Relaxed structures from a DFT study of Mg on Sc's site at the superlattice intrinsic stacking fault on (111) in Al3Sc (Pm-3m)

They can include metastable forms and reference structures, such as a clean host or a free molecule. Learned potentials proposed many of the starting structures, and made any amorphous part.

A guest at one site (Al90MgSc29), relaxed in r2SCAN:
120
Lattice="8.6692 -5.0052 0 0 10.0104 0 -2.8897 -1.6684 23.5511" pbc="T T T"
Sc 5.781 -3.334 1.213
Al 1.447 -0.829 1.211
Al 4.336 -0.83 1.209
Al 7.227 -0.83 1.21
Al 0.002 1.673 1.211
Sc 2.892 1.673 1.212
Al 5.782 1.672 1.21
Al 1.447 4.175 1.209
Al 4.336 4.176 1.21
Al 7.226 4.175 1.208
Sc 0.001 6.679 1.213
Al 2.892 6.679 1.21
Al 7.229 -4.168 3.574
Sc 2.892 -1.664 3.569
Al 5.781 -1.663 3.574
Al 1.448 0.839 3.572
Al 4.337 0.838 3.573
Al 7.225 0.838 3.573
Sc 0.002 3.342 3.569
Al 2.891 3.342 3.573
Sc 5.781 3.341 3.566
Al 1.448 5.843 3.574
Al 4.336 5.843 3.573
Al 0.002 8.35 3.574
Al 4.335 -2.497 5.936
Al 7.23 -2.496 5.935
Sc 0.004 0.006 5.943
Al 2.892 0.001 5.932
Sc 5.78 0.005 5.943
Al 1.444 2.509 5.932
Al 4.341 2.51 5.931
Al 7.225 2.51 5.935
Al 0.002 5.007 5.936
Sc 2.892 5.009 5.943
Al 5.783 5.007 5.935
Al 1.451 7.514 5.935
Sc 5.785 -3.331 8.305
Al 1.46 -0.832 8.284
Al 4.328 -0.834 8.287
Al 7.228 -0.828 8.286
Al 0.006 1.685 8.284
Sc 2.895 1.675 8.304
Al 5.783 1.686 8.283
Al 1.439 4.17 8.287
Al 4.348 4.17 8.283
Al 7.229 4.177 8.287
Sc 0.005 6.681 8.305
Al 2.894 6.678 8.286
Al 7.312 -4.199 10.637
Sc 2.893 -1.69 10.646
Al 5.768 -1.574 10.637
Al 1.405 0.815 10.649
Al 4.382 0.813 10.648
Al 7.143 0.807 10.639
Sc -0.02 3.356 10.646
Al 2.892 3.393 10.648
Sc 5.807 3.356 10.643
Al 1.518 5.787 10.637
Al 4.267 5.787 10.639
Al 0.017 8.437 10.637
Al 2.893 -3.438 12.979
Sc 5.781 -3.332 12.953
Al -1.352 -0.777 12.979
Al 1.394 -0.779 12.981
Al 4.39 -0.78 12.98
Al 0.02 1.602 12.981
Al 5.766 1.601 12.981
Mg 2.892 1.673 12.977
Al -1.534 4.229 12.979
Al 1.517 4.197 12.98
Al 4.267 4.198 12.981
Sc 0.002 6.677 12.953
Al 4.348 -4.17 15.318
Al 0.01 -1.674 15.32
Sc 2.89 -1.687 15.321
Al 5.772 -1.673 15.32
Al 1.455 0.843 15.309
Al 4.327 0.843 15.312
Al -1.448 0.85 15.32
Al 2.891 3.331 15.312
Sc -0.019 3.351 15.321
Sc 5.799 3.351 15.323
Al 1.434 5.84 15.32
Al -1.44 5.856 15.318
Al 5.781 -4.998 17.677
Al 1.445 -2.499 17.679
Al 4.34 -2.499 17.678
Sc 0.001 0.004 17.667
Al 2.892 0.003 17.671
Sc 5.784 0.004 17.667
Al -1.444 2.506 17.679
Al 1.446 2.508 17.671
Al 4.338 2.508 17.672
Al 0.003 5.013 17.678
Sc 2.892 5.012 17.667
Al -1.44 7.51 17.677
Al 2.893 -3.333 20.04
Sc 5.783 -3.332 20.04
Al -1.442 -0.829 20.041
Al 1.448 -0.83 20.038
Al 4.337 -0.83 20.038
Al 0.003 1.674 20.038
Sc 2.893 1.674 20.029
Al 5.783 1.674 20.038
Al -1.443 4.177 20.04
Al 1.447 4.176 20.038
Al 4.338 4.176 20.038
Sc 0.003 6.679 20.04
Al 4.338 -4.166 22.401
Al 0.003 -1.663 22.399
Sc 2.894 -1.664 22.4
Al 5.782 -1.663 22.4
Al -1.442 0.84 22.399
Al 1.448 0.839 22.398
Al 4.338 0.84 22.398
Sc 0.003 3.343 22.4
Al 2.893 3.342 22.398
Sc 5.783 3.342 22.401
Al -1.442 5.845 22.401
Al 1.448 5.844 22.4

A guest at one site (Al90MgSc29), relaxed in r2SCAN:
120
Lattice="8.6692 -5.0052 0 0 10.0104 0 -2.8897 -1.6684 23.5511" pbc="T T T"
Sc 5.781 -3.332 1.214
Al 1.447 -0.829 1.211
Al 4.336 -0.829 1.211
Al 7.227 -0.829 1.213
Al 0.003 1.672 1.211
Sc 2.891 1.673 1.214
Al 5.782 1.672 1.213
Al 1.447 4.175 1.211
Al 4.336 4.176 1.213
Al 7.227 4.176 1.21
Sc 0.002 6.678 1.214
Al 2.892 6.678 1.213
Al 7.228 -4.167 3.573
Sc 2.891 -1.664 3.571
Al 5.781 -1.661 3.573
Al 1.446 0.838 3.572
Al 4.338 0.837 3.573
Al 7.225 0.838 3.572
Sc 0.002 3.34 3.571
Al 2.891 3.343 3.573
Sc 5.782 3.341 3.572
Al 1.449 5.842 3.573
Al 4.335 5.843 3.572
Al 0.002 8.348 3.573
Al 4.334 -2.496 5.936
Al 7.229 -2.497 5.933
Sc 0.002 0.004 5.945
Al 2.892 0.002 5.935
Sc 5.782 0.004 5.945
Al 1.445 2.509 5.935
Al 4.34 2.509 5.932
Al 7.224 2.509 5.934
Al 0.003 5.006 5.936
Sc 2.892 5.01 5.945
Al 5.782 5.007 5.934
Al 1.45 7.514 5.933
Sc 5.784 -3.332 8.293
Al 1.456 -0.832 8.29
Al 4.332 -0.833 8.293
Al 7.235 -0.832 8.291
Al 0.005 1.682 8.29
Sc 2.896 1.675 8.291
Al 5.784 1.681 8.286
Al 1.442 4.172 8.293
Al 4.345 4.173 8.286
Al 7.222 4.173 8.289
Sc 0.004 6.681 8.293
Al 2.894 6.687 8.291
Al 7.299 -4.209 10.626
Al 5.781 -1.576 10.628
Al 1.373 0.796 10.629
Al 4.41 0.798 10.626
Al 7.155 0.798 10.627
Al 2.893 3.425 10.626
Al 1.523 5.8 10.628
Al 4.266 5.802 10.627
Al 0.001 8.431 10.626
Sc 2.893 -1.663 10.665
Sc 0.003 3.342 10.665
Sc 5.783 3.342 10.657
Sc 5.781 -3.315 12.943
Sc 2.877 1.664 12.943
Sc 0.017 6.669 12.943
Al 2.904 -3.422 12.981
Al -1.396 -0.803 12.981
Al 1.364 -0.794 12.98
Al 4.408 -0.775 12.98
Al -0.008 1.583 12.98
Al 5.782 1.62 12.983
Al -1.514 4.231 12.981
Al 1.53 4.21 12.98
Al 4.291 4.202 12.983
Al 4.352 -4.169 15.319
Al -0.009 -1.678 15.322
Sc 2.89 -1.666 15.311
Al 5.78 -1.671 15.319
Al -1.46 0.836 15.322
Al 1.453 0.842 15.317
Al 4.33 0.853 15.321
Sc 0 3.341 15.311
Al 2.901 3.329 15.321
Mg 5.781 3.341 15.342
Al 1.44 5.846 15.319
Al -1.437 5.858 15.319
Al 5.783 -4.992 17.679
Al 1.443 -2.494 17.679
Al 4.336 -2.504 17.677
Sc 0.013 0.011 17.666
Al 2.898 0.007 17.678
Sc 5.783 -0.007 17.665
Al -1.441 2.502 17.679
Al 1.452 2.511 17.678
Al 4.33 2.503 17.68
Al -0.003 5.012 17.677
Sc 2.882 5.016 17.665
Al -1.435 7.51 17.679
Al 2.895 -3.333 20.038
Sc 5.783 -3.326 20.048
Al -1.439 -0.827 20.031
Al 1.445 -0.829 20.038
Al 4.338 -0.827 20.039
Al 0.002 1.671 20.038
Sc 2.889 1.671 20.049
Al 5.783 1.669 20.03
Al -1.442 4.179 20.038
Al 1.45 4.175 20.039
Al 4.334 4.178 20.03
Sc 0.008 6.676 20.048
Al 4.338 -4.165 22.404
Al 0.004 -1.662 22.402
Sc 2.894 -1.663 22.4
Al 5.783 -1.662 22.403
Al -1.441 0.839 22.402
Al 1.447 0.839 22.404
Al 4.339 0.838 22.402
Sc 0.004 3.342 22.4
Al 2.893 3.344 22.402
Sc 5.783 3.342 22.388
Al -1.441 5.845 22.404
Al 1.45 5.844 22.403

A guest at one site (Al90MgSc29), relaxed in r2SCAN:
120
Lattice="8.6692 -5.0052 0 0 10.0104 0 -2.8897 -1.6684 23.5511" pbc="T T T"
Sc 5.782 -3.332 1.214
Al 1.447 -0.83 1.214
Al 4.337 -0.83 1.214
Al 7.227 -0.83 1.215
Al 0.002 1.673 1.214
Sc 2.892 1.673 1.204
Al 5.783 1.673 1.214
Al 1.447 4.176 1.214
Al 4.338 4.176 1.214
Al 7.227 4.176 1.214
Sc 0.002 6.678 1.214
Al 2.892 6.679 1.215
Al 7.228 -4.168 3.573
Sc 2.892 -1.664 3.572
Al 5.782 -1.662 3.574
Al 1.446 0.838 3.57
Al 4.338 0.838 3.573
Al 7.226 0.839 3.573
Sc 0.002 3.341 3.572
Al 2.892 3.343 3.573
Sc 5.782 3.341 3.572
Al 1.449 5.843 3.574
Al 4.337 5.843 3.573
Al 0.002 8.348 3.573
Al 4.335 -2.497 5.932
Al 7.228 -2.497 5.93
Sc 0.003 0.005 5.943
Al 2.893 0.003 5.932
Sc 5.781 0.005 5.946
Al 1.446 2.509 5.932
Al 4.339 2.509 5.932
Al 7.226 2.507 5.932
Al 0.003 5.008 5.932
Sc 2.892 5.009 5.946
Al 5.782 5.009 5.932
Al 1.449 7.513 5.93
Sc 5.785 -3.331 8.29
Al 1.455 -0.832 8.285
Al 4.331 -0.833 8.289
Al 7.235 -0.832 8.287
Al 0.004 1.681 8.285
Sc 2.894 1.674 8.29
Al 5.784 1.682 8.286
Al 1.441 4.172 8.289
Al 4.346 4.172 8.286
Al 7.222 4.173 8.288
Sc 0.005 6.68 8.29
Al 2.894 6.687 8.287
Al 7.297 -4.208 10.626
Al 5.781 -1.582 10.627
Al 1.378 0.799 10.626
Al 4.408 0.798 10.627
Al 7.157 0.798 10.628
Sc 5.784 3.343 10.649
Al 2.892 3.424 10.627
Al 1.518 5.802 10.627
Al 4.267 5.804 10.628
Al 0.001 8.428 10.626
Sc 2.891 -1.662 10.65
Sc 0.003 3.34 10.65
Al 2.891 -3.414 12.979
Sc 5.778 -3.331 12.953
Al -1.368 -0.787 12.979
Al 1.372 -0.785 12.979
Al 4.405 -0.788 12.977
Al 0.003 1.586 12.979
Al 5.785 1.593 12.978
Sc 2.895 1.675 12.952
Al -1.514 4.215 12.979
Al 1.518 4.214 12.977
Al 4.269 4.218 12.978
Sc 0.002 6.674 12.953
Al 4.348 -4.168 15.32
Al 0 -1.661 15.328
Sc 2.9 -1.671 15.313
Al 5.788 -1.674 15.323
Al -1.442 0.835 15.328
Al 1.444 0.837 15.323
Al 4.324 0.836 15.322
Al 2.883 3.332 15.322
Sc 5.769 3.334 15.312
Sc 0 3.352 15.313
Al -1.439 5.855 15.32
Al 1.442 5.854 15.323
Al 5.791 -4.999 17.678
Al 1.442 -2.49 17.68
Al 4.339 -2.499 17.68
Mg 0.003 0.005 17.675
Al 2.883 0.004 17.68
Sc 5.783 0.004 17.667
Al -1.438 2.499 17.68
Al 1.442 2.5 17.68
Al 4.335 2.506 17.681
Al 0.002 5.012 17.68
Sc 2.892 5.011 17.667
Al -1.437 7.52 17.678
Al 2.886 -3.334 20.041
Sc 5.77 -3.325 20.047
Al -1.439 -0.827 20.036
Al 1.445 -0.826 20.037
Al 4.336 -0.823 20.043
Al 0.004 1.669 20.037
Sc 2.906 1.681 20.048
Al 5.789 1.67 20.042
Al -1.447 4.171 20.041
Al 1.453 4.172 20.043
Al 4.338 4.183 20.042
Sc 0.003 6.664 20.047
Al 4.338 -4.167 22.404
Al 0.004 -1.667 22.398
Sc 2.896 -1.664 22.407
Al 5.784 -1.662 22.402
Al -1.444 0.841 22.398
Al 1.451 0.841 22.399
Al 4.338 0.839 22.403
Sc 0.004 3.345 22.407
Al 2.893 3.342 22.403
Sc 5.781 3.341 22.405
Al -1.443 5.845 22.404
Al 1.449 5.845 22.402

A guest at one site (Al90MgSc29), relaxed in r2SCAN:
120
Lattice="8.6692 -5.0052 0 0 10.0104 0 -2.8897 -1.6684 23.5511" pbc="T T T"
Sc 5.782 -3.33 1.218
Al 1.448 -0.83 1.214
Al 4.336 -0.829 1.211
Al 7.228 -0.828 1.212
Al 0.002 1.673 1.214
Sc 2.891 1.672 1.217
Al 5.783 1.667 1.206
Al 1.448 4.174 1.211
Al 4.333 4.179 1.206
Al 7.232 4.178 1.205
Sc 0.005 6.677 1.218
Al 2.894 6.679 1.212
Al 7.23 -4.167 3.575
Sc 2.893 -1.664 3.57
Al 5.782 -1.66 3.577
Al 1.448 0.839 3.576
Al 4.339 0.837 3.575
Al 7.226 0.837 3.575
Sc 0.003 3.342 3.57
Al 2.891 3.344 3.575
Sc 5.782 3.341 3.557
Al 1.45 5.843 3.577
Al 4.335 5.844 3.575
Al 0.003 8.35 3.575
Al 4.336 -2.496 5.935
Al 7.23 -2.497 5.934
Sc 0.003 0.005 5.948
Al 2.893 0.003 5.933
Sc 5.782 0.005 5.947
Al 1.446 2.508 5.933
Al 4.34 2.509 5.93
Al 7.225 2.509 5.932
Al 0.003 5.008 5.935
Sc 2.893 5.009 5.947
Al 5.783 5.007 5.932
Al 1.45 7.515 5.934
Sc 5.785 -3.331 8.295
Al 1.458 -0.833 8.285
Al 4.331 -0.834 8.288
Al 7.237 -0.832 8.286
Al 0.005 1.684 8.285
Sc 2.896 1.675 8.294
Al 5.785 1.683 8.286
Al 1.441 4.172 8.288
Al 4.347 4.173 8.286
Al 7.22 4.172 8.289
Sc 0.005 6.68 8.295
Al 2.895 6.688 8.286
Al 7.301 -4.208 10.63
Sc 2.893 -1.664 10.649
Al 5.781 -1.579 10.631
Al 1.381 0.8 10.634
Al 4.405 0.8 10.633
Al 7.155 0.799 10.631
Sc 0.003 3.343 10.649
Sc 5.784 3.343 10.649
Al 2.892 3.42 10.633
Al 1.52 5.801 10.631
Al 4.266 5.802 10.631
Al 0.003 8.431 10.63
Al 2.892 -3.415 12.977
Sc 5.781 -3.333 12.956
Al -1.372 -0.789 12.975
Al 1.377 -0.788 12.978
Al 4.406 -0.79 12.977
Al 0.003 1.591 12.978
Al 5.782 1.591 12.978
Sc 2.891 1.673 12.973
Al -1.514 4.217 12.977
Al 1.517 4.216 12.977
Al 4.266 4.217 12.978
Sc 0.001 6.678 12.956
Al 4.344 -4.164 15.32
Al 0.001 -1.674 15.323
Sc 2.889 -1.669 15.313
Al 5.778 -1.674 15.323
Al -1.452 0.843 15.323
Al 1.45 0.84 15.327
Al 4.332 0.839 15.33
Sc -0.004 3.341 15.313
Al 2.89 3.337 15.33
Sc 5.782 3.342 15.312
Al -1.437 5.849 15.32
Al 1.437 5.846 15.323
Al 5.774 -4.998 17.676
Al 1.44 -2.495 17.677
Al 4.342 -2.493 17.676
Sc -0.012 -0.004 17.662
Al 2.891 0.009 17.683
Sc 5.795 -0.004 17.663
Al -1.443 2.499 17.677
Al 1.45 2.504 17.683
Al 4.332 2.504 17.684
Al 0.009 5.012 17.676
Sc 2.892 5.025 17.663
Al -1.444 7.504 17.676
Al 2.893 -3.334 20.038
Sc 5.782 -3.332 20.042
Al -1.442 -0.829 20.039
Al 1.45 -0.822 20.037
Al 4.336 -0.821 20.039
Al 0.011 1.671 20.037
Mg 2.892 1.673 20.04
Al 5.774 1.669 20.039
Al -1.444 4.177 20.038
Al 1.454 4.17 20.039
Al 4.33 4.171 20.039
Sc 0.003 6.678 20.042
Al 4.342 -4.17 22.404
Al 0.009 -1.665 22.403
Sc 2.893 -1.677 22.402
Al 5.777 -1.663 22.402
Al -1.44 0.845 22.403
Al 1.45 0.84 22.394
Al 4.337 0.842 22.394
Sc -0.009 3.349 22.402
Al 2.894 3.34 22.394
Sc 5.796 3.35 22.403
Al 1.445 5.839 22.402
Al -1.443 5.85 22.404

A guest at one site (Al90MgSc29), relaxed in r2SCAN:
120
Lattice="8.6692 -5.0052 0 0 10.0104 0 -2.8897 -1.6684 23.5511" pbc="T T T"
Sc 5.771 -3.325 1.215
Al 1.447 -0.828 1.209
Al 4.336 -0.823 1.213
Al 7.224 -0.834 1.214
Al 0.004 1.672 1.209
Sc 2.905 1.68 1.218
Al 5.789 1.672 1.215
Al 1.452 4.172 1.213
Al 4.339 4.183 1.215
Al 7.229 4.177 1.207
Sc 0.003 6.665 1.215
Al 2.887 6.678 1.214
Al 7.225 -4.165 3.569
Sc 2.895 -1.664 3.576
Al 5.784 -1.661 3.575
Al 1.45 0.84 3.569
Al 4.34 0.837 3.576
Al 7.225 0.84 3.573
Sc 0.003 3.345 3.576
Al 2.892 3.345 3.576
Sc 5.781 3.341 3.575
Al 1.451 5.845 3.575
Al 4.337 5.842 3.573
Al 0.003 8.345 3.569
Al 4.338 -2.497 5.937
Al 7.229 -2.496 5.935
Sc 0.003 0.005 5.936
Al 2.894 0.004 5.936
Sc 5.784 0.005 5.947
Al 1.448 2.509 5.936
Al 4.342 2.51 5.936
Al 7.226 2.508 5.935
Al 0.003 5.01 5.937
Sc 2.893 5.011 5.947
Al 5.782 5.009 5.935
Al 1.45 7.513 5.935
Sc 5.785 -3.331 8.295
Al 1.455 -0.831 8.287
Al 4.331 -0.832 8.291
Al 7.236 -0.832 8.289
Al 0.005 1.681 8.287
Sc 2.895 1.675 8.297
Al 5.785 1.684 8.287
Al 1.442 4.172 8.291
Al 4.348 4.173 8.287
Al 7.221 4.172 8.288
Sc 0.005 6.68 8.295
Al 2.895 6.687 8.289
Al 7.298 -4.209 10.629
Al 5.783 -1.58 10.63
Al 1.375 0.797 10.631
Al 4.41 0.798 10.629
Al 7.156 0.799 10.63
Al 2.893 3.425 10.629
Al 1.52 5.803 10.63
Al 4.267 5.803 10.63
Al 0.001 8.43 10.629
Sc 2.893 -1.663 10.654
Sc 0.004 3.342 10.654
Sc 5.783 3.342 10.652
Al 2.894 -3.416 12.979
Sc 5.781 -3.331 12.954
Al -1.376 -0.791 12.98
Al 1.374 -0.788 12.979
Al 4.408 -0.786 12.977
Al 0.001 1.589 12.979
Al 5.782 1.595 12.981
Sc 2.891 1.672 12.954
Al -1.514 4.219 12.979
Al 1.52 4.215 12.977
Al 4.269 4.215 12.981
Sc 0.003 6.677 12.954
Al 4.344 -4.162 15.318
Al 0 -1.675 15.321
Sc 2.889 -1.666 15.314
Al 5.779 -1.674 15.319
Al -1.454 0.842 15.321
Al 1.452 0.842 15.316
Al 4.327 0.842 15.321
Sc -0.001 3.339 15.314
Al 2.89 3.331 15.321
Sc 5.779 3.34 15.334
Al -1.435 5.848 15.318
Al 1.437 5.847 15.319
Al 5.781 -4.994 17.683
Al 1.443 -2.499 17.677
Al 4.337 -2.501 17.675
Sc 0.004 0.006 17.659
Al 2.892 0.005 17.675
Sc 5.781 0.002 17.66
Al -1.445 2.504 17.677
Al 1.448 2.507 17.675
Al 4.331 2.504 17.683
Al -0.001 5.011 17.675
Sc 2.889 5.01 17.66
Al -1.437 7.508 17.683
Al 2.899 -3.334 20.035
Sc 5.781 -3.317 20.039
Al -1.446 -0.832 20.044
Al 1.442 -0.835 20.035
Al 4.333 -0.824 20.036
Al -0.005 1.671 20.035
Sc 2.879 1.665 20.037
Al 5.781 1.675 20.043
Al -1.441 4.183 20.035
Al 1.45 4.169 20.036
Al 4.339 4.174 20.043
Sc 0.015 6.67 20.039
Al 4.342 -4.172 22.402
Al -0.005 -1.665 22.402
Sc 2.893 -1.663 22.398
Al 5.783 -1.663 22.4
Al -1.447 0.833 22.402
Al 1.448 0.839 22.401
Al 4.343 0.846 22.399
Sc 0.003 3.342 22.398
Al 2.901 3.343 22.399
Mg 5.782 3.342 22.404
Al 1.448 5.845 22.4
Al -1.445 5.851 22.402
